Relaxed structures: P6/mmm LaZn5(10-10) on I4/mmm In(110)

4 cells of LaZn5(10-10) on 8 of In(110), with [1-213] along [1-11]; the film is strained by +0.4% and −2.9% in the plane and +1.3% along its normal. The learned potential PET-MAD placed the film on the substrate, for up to three pairs of terminations. DFT then relaxed up to 6 Å on each side of the interface, with the rest of the substrate held and the rest of the film rigid, and the same atoms of each slab alone.

The interface (40 In, 12 La and 60 Zn atoms), relaxed in r2SCAN+rVV10:
112
Lattice="-6.6451 0 0 -3.1984 -13.2896 0 0 0 38.4" pbc="T T F"
In -6.551 -9.968 7.212
In -3.228 -9.968 7.212
In -6.582 -6.646 7.212
In -3.259 -6.646 7.212
In -6.613 -3.324 7.212
In -3.29 -3.324 7.212
In -6.644 -0.001 7.212
In -3.321 -0.001 7.212
In -8.197 -11.634 9.547
In -4.874 -11.634 9.547
In -8.228 -8.311 9.547
In -4.905 -8.311 9.547
In -4.936 -4.989 9.547
In -1.614 -4.989 9.547
In -4.967 -1.667 9.547
In -1.645 -1.667 9.547
In -6.552 -9.967 11.882
In -3.229 -9.967 11.882
In -6.583 -6.645 11.882
In -3.26 -6.645 11.882
In -6.614 -3.322 11.882
In -3.292 -3.322 11.882
In -3.322 0 11.882
In 0 0 11.882
In -1.943 -1.585 14.036
In -7.913 -8.362 14.061
In -4.904 -4.993 14.093
In -8.448 -11.773 14.268
In -4.455 -8.202 14.41
In -1.574 -4.949 14.382
In -5.364 -1.808 14.415
In -5.222 -11.492 14.461
In -3.606 -0.441 16.415
In -6.26 -9.312 16.486
In -2.39 -6.989 16.503
In -0.824 -2.817 16.515
In -3.741 -12.99 16.693
In -2.605 -10.117 16.699
In -5.912 -6.206 16.708
In -3.904 -3.632 16.688
La -6.489 -11.554 18.86
Zn -7.441 -8.198 18.899
La -1.585 -4.907 18.916
La -5.653 -1.593 18.935
Zn -2.361 -1.615 18.878
Zn -3.175 -11.548 19.012
La -4.144 -8.228 18.956
Zn -4.901 -4.911 19.004
Zn -4.395 -13.22 20.501
Zn -8.592 -9.894 20.505
Zn -6.179 -6.552 20.543
Zn -3.625 -3.26 20.539
Zn -8.742 -12.398 21.249
Zn -4.247 -10.714 21.255
Zn -6.335 -9.065 21.286
Zn -1.793 -7.407 21.27
Zn -3.853 -5.76 21.271
Zn -5.945 -4.056 21.267
Zn -1.359 -2.413 21.262
Zn -3.458 -0.753 21.274
Zn -6.496 -11.555 22.034
Zn -1.575 -4.91 22.043
Zn -4.053 -8.239 22.072
Zn -5.74 -1.58 22.059
Zn -7.719 -13.208 23.641
La -4.398 -13.209 23.64
La -8.594 -9.903 23.642
Zn -5.272 -9.903 23.643
La -6.135 -6.57 23.647
Zn -2.814 -6.563 23.649
Zn -6.979 -3.252 23.646
La -3.658 -3.249 23.644
Zn -6.495 -11.553 25.251
Zn -4.034 -8.231 25.251
Zn -1.573 -4.909 25.251
Zn -5.758 -1.586 25.251
Zn -8.77 -12.386 26.028
Zn -4.218 -10.728 26.024
Zn -6.309 -9.064 26.028
Zn -8.402 -7.405 26.024
Zn -3.848 -5.741 26.028
Zn -5.942 -4.083 26.024
Zn -1.387 -2.419 26.028
Zn -3.481 -0.761 26.024
Zn -4.403 -13.216 26.76
Zn -8.588 -9.894 26.76
Zn -6.127 -6.571 26.76
Zn -3.666 -3.249 26.76
La -6.494 -11.554 28.323
La -4.033 -8.232 28.323
La -1.572 -4.909 28.323
La -5.756 -1.587 28.323
Zn -3.175 -11.558 28.364
Zn -7.359 -8.236 28.364
Zn -4.899 -4.913 28.364
Zn -2.438 -1.591 28.364
Zn -4.409 -13.221 30.233
Zn -8.593 -9.899 30.233
Zn -6.133 -6.577 30.233
Zn -3.672 -3.254 30.233
Zn -8.733 -12.427 30.572
Zn -4.271 -10.693 30.571
Zn -6.272 -9.104 30.572
Zn -1.81 -7.37 30.571
Zn -3.811 -5.782 30.572
Zn -5.994 -4.048 30.571
Zn -1.35 -2.459 30.572
Zn -3.533 -0.726 30.571
Zn -6.503 -11.559 31.339
Zn -4.042 -8.237 31.339
Zn -1.581 -4.915 31.339
Zn -5.766 -1.592 31.339

The strained slab of P6/mmm LaZn5(10-10) alone (12 La and 60 Zn atoms), relaxed in r2SCAN+rVV10:
72
Lattice="-6.6451 0 0 -3.1984 -13.2896 0 0 0 25.6" pbc="T T F"
La -6.485 -11.555 6.618
Zn -3.166 -11.551 6.648
Zn -7.352 -8.231 6.647
La -4.025 -8.234 6.622
Zn -4.893 -4.902 6.647
La -1.574 -4.901 6.622
La -5.758 -1.58 6.618
Zn -2.434 -1.583 6.648
Zn -4.398 -13.212 8.135
Zn -8.577 -9.893 8.136
Zn -6.122 -6.567 8.127
Zn -3.666 -3.242 8.136
Zn -8.754 -12.396 8.935
Zn -4.226 -10.705 8.935
Zn -6.291 -9.071 8.935
Zn -8.41 -7.382 8.933
Zn -3.833 -5.752 8.932
Zn -5.952 -4.063 8.935
Zn -1.372 -2.429 8.935
Zn -3.489 -0.737 8.935
Zn -6.49 -11.549 9.724
Zn -4.027 -8.228 9.728
Zn -1.571 -4.905 9.728
Zn -5.753 -1.584 9.724
Zn -7.72 -13.211 11.287
La -4.398 -13.212 11.274
La -8.581 -9.889 11.275
Zn -5.258 -9.89 11.287
La -6.122 -6.567 11.273
Zn -2.798 -6.566 11.288
Zn -6.983 -3.243 11.287
La -3.662 -3.245 11.275
Zn -6.49 -11.549 12.896
Zn -4.029 -8.226 12.896
Zn -1.568 -4.904 12.896
Zn -5.752 -1.582 12.896
Zn -8.764 -12.382 13.673
Zn -4.213 -10.723 13.669
Zn -6.304 -9.059 13.673
Zn -8.397 -7.401 13.669
Zn -3.843 -5.737 13.673
Zn -5.936 -4.078 13.669
Zn -1.382 -2.414 13.673
Zn -3.475 -0.756 13.669
Zn -4.398 -13.212 14.405
Zn -8.582 -9.889 14.405
Zn -6.121 -6.567 14.405
Zn -3.66 -3.244 14.405
Zn -3.17 -11.553 16.009
La -6.488 -11.55 15.968
Zn -7.354 -8.231 16.009
La -4.027 -8.227 15.968
Zn -4.893 -4.909 16.009
La -1.567 -4.905 15.968
La -5.751 -1.582 15.968
Zn -2.432 -1.586 16.009
Zn -4.404 -13.217 17.878
Zn -8.588 -9.895 17.878
Zn -6.127 -6.572 17.878
Zn -3.666 -3.25 17.878
Zn -8.727 -12.422 18.217
Zn -4.265 -10.688 18.216
Zn -6.266 -9.1 18.217
Zn -1.804 -7.366 18.216
Zn -3.806 -5.777 18.217
Zn -5.989 -4.043 18.216
Zn -1.345 -2.455 18.217
Zn -3.528 -0.721 18.216
Zn -6.497 -11.555 18.984
Zn -4.037 -8.232 18.984
Zn -1.576 -4.91 18.984
Zn -5.76 -1.588 18.984

The interface (40 In, 12 La and 60 Zn atoms), relaxed in r2SCAN+rVV10:
112
Lattice="-6.6451 0 0 -3.1984 -13.2896 0 0 0 38.4" pbc="T T F"
In -6.551 -9.968 7.258
In -3.228 -9.968 7.258
In -6.582 -6.646 7.258
In -3.259 -6.646 7.258
In -6.613 -3.324 7.258
In -3.29 -3.324 7.258
In -6.644 -0.001 7.258
In -3.321 -0.001 7.258
In -8.197 -11.634 9.593
In -4.874 -11.634 9.593
In -8.228 -8.311 9.593
In -4.905 -8.311 9.593
In -4.936 -4.989 9.593
In -1.614 -4.989 9.593
In -4.967 -1.667 9.593
In -1.645 -1.667 9.593
In -6.552 -9.967 11.928
In -3.229 -9.967 11.928
In -6.583 -6.645 11.928
In -3.26 -6.645 11.928
In -6.614 -3.322 11.928
In -3.292 -3.322 11.928
In -3.322 0 11.928
In 0 0 11.928
In -1.61 -1.674 14.003
In -8.321 -11.637 14.095
In -7.917 -8.224 14.106
In -5.11 -10.69 14.443
In -2.215 -4.951 14.434
In -5.474 -4.519 14.414
In -4.464 -7.675 14.631
In -4.829 -1.392 14.736
In -4.964 -12.999 16.189
In -2.501 -9.788 16.314
In -6.909 -6.583 16.383
In -1.989 -2.993 16.774
In -8.876 -12.665 17.072
In -6.207 -9.513 17.096
In -3.896 -5.79 17.104
In -5.768 -3.279 17.264
Zn -3.772 -1.225 17.592
Zn -3.877 -8.461 18.115
Zn -6.425 -11.998 18.251
Zn -1.479 -5.232 18.326
La -1.099 -0.502 19.507
La -8.555 -10.272 19.662
Zn -5.205 -10.246 19.697
La -6.042 -6.961 19.672
Zn -2.749 -6.936 19.76
Zn -6.896 -3.618 19.829
La -3.664 -3.564 19.764
Zn -4.498 -0.328 19.801
Zn -6.372 -11.978 21.249
Zn -3.981 -8.618 21.321
Zn -1.512 -5.308 21.307
Zn -5.741 -1.928 21.358
Zn -8.708 -12.734 22.024
Zn -4.15 -11.12 22.021
Zn -6.276 -9.463 22.007
Zn -8.338 -7.798 22.05
Zn -3.806 -6.112 22.055
Zn -5.885 -4.479 22.099
Zn -1.364 -2.798 22.052
Zn -3.422 -1.141 22.099
Zn -8.54 -10.271 22.824
Zn -6.072 -6.975 22.835
Zn -1.131 -0.306 22.759
Zn -3.617 -3.634 22.871
La -6.443 -11.939 24.432
Zn -3.118 -11.939 24.431
Zn -7.302 -8.617 24.431
La -3.982 -8.617 24.432
Zn -4.842 -5.295 24.431
La -1.522 -5.294 24.432
La -5.706 -1.972 24.432
Zn -2.381 -1.972 24.431
Zn -8.534 -10.275 26.03
Zn -6.073 -6.953 26.03
Zn -3.612 -3.63 26.03
Zn -1.151 -0.308 26.03
Zn -8.725 -12.762 26.764
Zn -4.159 -11.114 26.767
Zn -6.264 -9.44 26.764
Zn -8.343 -7.792 26.767
Zn -3.803 -6.118 26.764
Zn -5.883 -4.47 26.767
Zn -1.342 -2.795 26.764
Zn -3.422 -1.147 26.767
Zn -6.444 -11.936 27.529
Zn -3.983 -8.614 27.529
Zn -1.522 -5.292 27.529
Zn -5.706 -1.969 27.529
Zn -5.215 -10.276 29.033
Zn -2.754 -6.954 29.033
Zn -6.939 -3.631 29.033
Zn -4.478 -0.309 29.033
La -8.534 -10.273 29.184
La -6.073 -6.951 29.184
La -3.612 -3.628 29.184
La -1.151 -0.306 29.184
Zn -6.444 -11.938 30.882
Zn -3.983 -8.616 30.882
Zn -1.523 -5.293 30.882
Zn -5.707 -1.971 30.882
Zn -8.793 -12.742 31.247
Zn -4.1 -11.129 31.248
Zn -6.332 -9.419 31.247
Zn -8.284 -7.807 31.248
Zn -3.871 -6.097 31.247
Zn -5.824 -4.484 31.248
Zn -1.41 -2.775 31.247
Zn -3.363 -1.162 31.248

The strained slab of P6/mmm LaZn5(10-10) alone (12 La and 60 Zn atoms), relaxed in r2SCAN+rVV10:
72
Lattice="-6.6451 0 0 -3.1984 -13.2896 0 0 0 26.88" pbc="T T F"
Zn -3.363 -1.018 6.641
Zn -6.223 -11.871 7.059
Zn -3.922 -8.604 7.137
Zn -1.424 -5.156 7.119
La -3.653 -3.606 8.546
La -0.997 -0.413 8.515
La -8.488 -10.345 8.622
Zn -5.198 -10.22 8.601
La -6.084 -6.949 8.626
Zn -2.717 -6.9 8.56
Zn -6.883 -3.643 8.7
Zn -4.528 -0.259 8.697
Zn -6.321 -12.003 10.17
Zn -3.936 -8.615 10.188
Zn -1.545 -5.276 10.224
Zn -5.662 -1.996 10.21
Zn -4.104 -11.118 10.913
Zn -6.233 -9.466 10.93
Zn -8.307 -7.796 10.91
Zn -3.798 -6.137 10.921
Zn -1.331 -2.8 10.937
Zn -3.367 -1.17 10.924
Zn -8.665 -12.757 10.993
Zn -5.871 -4.495 10.976
Zn -8.511 -10.261 11.73
Zn -6.047 -6.979 11.723
Zn -3.586 -3.653 11.696
Zn -1.113 -0.312 11.683
La -6.412 -11.944 13.32
Zn -3.087 -11.945 13.319
Zn -7.271 -8.622 13.319
La -3.951 -8.622 13.32
Zn -4.81 -5.3 13.319
La -1.49 -5.299 13.32
La -5.674 -1.977 13.32
Zn -2.349 -1.977 13.319
Zn -8.502 -10.28 14.918
Zn -6.041 -6.958 14.918
Zn -3.58 -3.636 14.918
Zn -1.119 -0.313 14.918
Zn -8.694 -12.768 15.652
Zn -4.128 -11.12 15.655
Zn -6.233 -9.445 15.652
Zn -8.312 -7.797 15.655
Zn -3.772 -6.123 15.652
Zn -5.851 -4.475 15.655
Zn -1.311 -2.801 15.652
Zn -3.39 -1.153 15.655
Zn -6.412 -11.942 16.417
Zn -3.951 -8.619 16.417
Zn -1.491 -5.297 16.417
Zn -5.675 -1.974 16.417
Zn -5.184 -10.281 17.921
Zn -2.723 -6.959 17.921
Zn -6.907 -3.637 17.921
Zn -4.446 -0.314 17.921
La -8.502 -10.279 18.072
La -6.042 -6.956 18.072
La -3.581 -3.634 18.072
La -1.12 -0.311 18.072
Zn -6.413 -11.943 19.77
Zn -3.952 -8.621 19.77
Zn -1.491 -5.299 19.77
Zn -5.675 -1.976 19.77
Zn -8.762 -12.747 20.135
Zn -4.069 -11.135 20.136
Zn -6.301 -9.425 20.135
Zn -8.253 -7.812 20.136
Zn -3.84 -6.102 20.135
Zn -5.792 -4.49 20.136
Zn -1.379 -2.78 20.135
Zn -3.331 -1.167 20.136

The interface (40 In, 12 La and 60 Zn atoms), relaxed in r2SCAN+rVV10:
112
Lattice="-6.6451 0 0 -3.1984 -13.2896 0 0 0 38.4" pbc="T T F"
In -6.551 -9.968 7.398
In -3.228 -9.968 7.398
In -6.582 -6.646 7.398
In -3.259 -6.646 7.398
In -6.613 -3.324 7.398
In -3.29 -3.324 7.398
In -6.644 -0.001 7.398
In -3.321 -0.001 7.398
In -8.197 -11.634 9.733
In -4.874 -11.634 9.733
In -8.228 -8.311 9.733
In -4.905 -8.311 9.733
In -4.936 -4.989 9.733
In -1.614 -4.989 9.733
In -4.967 -1.667 9.733
In -1.645 -1.667 9.733
In -6.552 -9.967 12.068
In -3.229 -9.967 12.068
In -6.583 -6.645 12.068
In -3.26 -6.645 12.068
In -6.614 -3.322 12.068
In -3.292 -3.322 12.068
In -3.322 0 12.068
In 0 0 12.068
In -8.178 -8.183 14.315
In -5.065 -5.011 14.333
In -4.971 -1.624 14.304
In -4.79 -11.557 14.419
In -8.151 -11.544 14.358
In -1.632 -1.574 14.461
In -4.844 -8.303 14.574
In -1.818 -4.834 14.558
In -6.458 -12.997 16.577
In -2.697 -9.839 16.61
In -6.718 -6.508 16.569
In -3.998 -3.255 16.633
In -6.419 -0.128 16.71
In -3.404 -6.56 17.004
In -6 -9.881 17.11
In -0.774 -3.163 17.14
Zn -3.786 -11.473 18.528
Zn -7.975 -8.141 18.49
Zn -5.468 -4.849 18.489
Zn -3.042 -1.518 18.571
Zn -6.015 -12.299 19.379
Zn -3.565 -8.983 19.405
Zn -5.74 -7.287 19.409
Zn -7.731 -5.665 19.409
Zn -3.278 -3.967 19.433
Zn -5.297 -2.366 19.445
Zn -0.826 -0.643 19.42
Zn -8.2 -10.583 19.453
Zn -8.336 -13.118 19.794
Zn -3.417 -6.473 19.929
Zn -5.865 -9.791 20.01
Zn -0.981 -3.144 20.029
Zn -7.108 -11.469 21.668
La -3.771 -11.479 21.677
La -7.974 -8.128 21.684
Zn -4.647 -8.122 21.68
La -5.512 -4.815 21.688
Zn -2.187 -4.822 21.682
Zn -6.375 -1.466 21.678
La -3.076 -1.46 21.685
Zn -8.342 -13.109 23.29
Zn -5.871 -9.798 23.276
Zn -3.42 -6.468 23.291
Zn -0.969 -3.136 23.275
Zn -6.066 -12.283 24.044
Zn -8.157 -10.619 24.048
Zn -3.605 -8.96 24.044
Zn -5.696 -7.296 24.048
Zn -7.789 -5.638 24.044
Zn -3.235 -3.974 24.048
Zn -5.328 -2.316 24.044
Zn -0.774 -0.652 24.048
Zn -3.791 -11.447 24.821
Zn -7.975 -8.124 24.821
Zn -5.514 -4.802 24.821
Zn -3.053 -1.479 24.821
La -8.343 -13.107 26.382
Zn -5.017 -13.117 26.379
La -5.882 -9.784 26.382
Zn -2.556 -9.794 26.379
Zn -6.74 -6.472 26.379
La -3.421 -6.462 26.382
Zn -4.279 -3.149 26.379
La -0.961 -3.14 26.382
Zn -3.794 -11.45 27.962
Zn -7.978 -8.127 27.962
Zn -5.517 -4.805 27.962
Zn -3.057 -1.483 27.962
Zn -6.047 -12.3 28.724
Zn -8.182 -10.604 28.721
Zn -3.587 -8.978 28.724
Zn -5.721 -7.282 28.721
Zn -7.771 -5.655 28.724
Zn -3.26 -3.959 28.721
Zn -5.31 -2.333 28.724
Zn -0.799 -0.637 28.721
Zn -8.347 -13.113 29.493
Zn -5.887 -9.79 29.493
Zn -3.426 -6.468 29.493
Zn -0.965 -3.145 29.493
Zn -7.118 -11.451 30.974
Zn -4.657 -8.129 30.974
Zn -2.196 -4.807 30.974
Zn -6.38 -1.484 30.974
La -3.793 -11.45 31.089
La -7.977 -8.128 31.089
La -5.516 -4.805 31.089
La -3.056 -1.483 31.089

The strained slab of P6/mmm LaZn5(10-10) alone (12 La and 60 Zn atoms), relaxed in r2SCAN+rVV10:
72
Lattice="-6.6451 0 0 -3.1984 -13.2896 0 0 0 25.6" pbc="T T F"
Zn -3.79 -11.438 6.535
Zn -7.974 -8.115 6.536
Zn -5.513 -4.793 6.536
Zn -3.053 -1.472 6.536
Zn -0.96 -3.132 6.936
Zn -8.342 -13.1 6.96
Zn -5.881 -9.776 6.951
Zn -3.42 -6.453 6.952
Zn -6.054 -12.272 7.312
Zn -8.169 -10.603 7.312
Zn -3.594 -8.949 7.311
Zn -5.708 -7.281 7.312
Zn -7.778 -5.625 7.31
Zn -3.246 -3.958 7.311
Zn -5.319 -2.307 7.312
Zn -0.787 -0.639 7.31
Zn -7.109 -11.436 9.567
La -3.786 -11.438 9.574
La -7.972 -8.113 9.575
Zn -4.649 -8.115 9.567
La -5.508 -4.794 9.577
Zn -2.187 -4.791 9.567
Zn -6.374 -1.471 9.567
La -3.053 -1.468 9.576
Zn -8.341 -13.097 11.16
Zn -5.88 -9.775 11.159
Zn -3.419 -6.453 11.16
Zn -0.959 -3.13 11.158
Zn -6.065 -12.268 11.937
Zn -8.156 -10.604 11.941
Zn -3.604 -8.945 11.937
Zn -5.695 -7.281 11.941
Zn -7.788 -5.623 11.937
Zn -3.234 -3.959 11.941
Zn -5.327 -2.301 11.937
Zn -0.773 -0.637 11.941
Zn -3.79 -11.432 12.713
Zn -7.974 -8.109 12.713
Zn -5.513 -4.787 12.713
Zn -3.052 -1.464 12.713
La -8.342 -13.092 14.275
Zn -5.016 -13.102 14.271
La -5.881 -9.77 14.275
Zn -2.555 -9.779 14.271
Zn -6.739 -6.457 14.271
La -3.42 -6.447 14.275
Zn -4.278 -3.135 14.271
La -0.959 -3.125 14.275
Zn -3.793 -11.435 15.854
Zn -7.977 -8.113 15.854
Zn -5.516 -4.79 15.854
Zn -3.055 -1.468 15.854
Zn -6.046 -12.285 16.616
Zn -8.181 -10.589 16.613
Zn -3.585 -8.963 16.616
Zn -5.72 -7.267 16.613
Zn -7.77 -5.64 16.616
Zn -3.259 -3.944 16.613
Zn -5.309 -2.318 16.616
Zn -0.798 -0.622 16.613
Zn -8.346 -13.098 17.385
Zn -5.885 -9.775 17.385
Zn -3.424 -6.453 17.385
Zn -0.964 -3.13 17.385
Zn -7.117 -11.436 18.867
Zn -4.656 -8.114 18.867
Zn -2.195 -4.792 18.867
Zn -6.379 -1.469 18.867
La -3.792 -11.435 18.982
La -7.976 -8.113 18.982
La -5.515 -4.79 18.982
La -3.054 -1.468 18.982
